Relaxed structures from a DFT study of gaseous Mo(NtBu)H; name: (tert-butylimido)hydridomolybdenum

They can include metastable forms and fragments. An ion may have rearranged or come apart. Learned potentials proposed many of the starting structures.

The neutral form of Mo(NtBu)H (4 C, 10 H, 1 Mo and 1 N atoms, quartet), relaxed in ωB97X-D3(BJ):
16
pbc="F F F"
Mo -0.433 -1.583 2.477
C 1.254 0.509 0.189
C -0.145 -0.021 -0.151
C -1.145 1.135 -0.278
C -0.11 -0.846 -1.444
N -0.614 -0.893 0.916
H 1.231 1.08 1.131
H 1.627 1.169 -0.611
H 1.963 -0.325 0.311
H -0.846 1.814 -1.093
H -1.186 1.712 0.659
H -2.153 0.751 -0.493
H -1.109 -1.246 -1.673
H 0.586 -1.693 -1.342
H 0.222 -0.222 -2.29
H 0.857 -1.341 3.692

The cation of Mo(NtBu)H (4 C, 10 H, 1 Mo and 1 N atoms, charge +1, triplet), relaxed in ωB97X-D3(BJ):
16
pbc="F F F"
Mo -0.651 -1.956 2.23
C 1.434 0.429 0.094
C -0.008 -0.038 -0.137
C -1.01 1.117 -0.019
C -0.162 -0.801 -1.457
N -0.323 -0.979 0.94
H 1.535 0.928 1.069
H 1.704 1.147 -0.694
H 2.137 -0.416 0.047
H -0.799 1.851 -0.81
H -0.919 1.62 0.954
H -2.043 0.761 -0.147
H -1.191 -1.166 -1.589
H 0.535 -1.651 -1.508
H 0.069 -0.12 -2.289
H -0.307 -0.728 3.317

The anion of Mo(NtBu)H (4 C, 10 H, 1 Mo and 1 N atoms, charge -1, triplet), relaxed in ωB97X-D3(BJ):
16
pbc="F F F"
Mo 0.261 -2.965 0.254
C -0.604 0.798 1.326
C -0.182 0.096 0.026
C -1.091 0.543 -1.129
C 1.281 0.434 -0.299
N -0.334 -1.331 0.204
H 0.033 0.455 2.157
H -1.645 0.535 1.572
H -0.521 1.897 1.24
H -2.137 0.279 -0.905
H -1.025 1.633 -1.3
H -0.803 0.017 -2.053
H 1.591 -0.092 -1.216
H 1.427 1.521 -0.441
H 1.934 0.088 0.518
H 1.817 -3.908 0.045
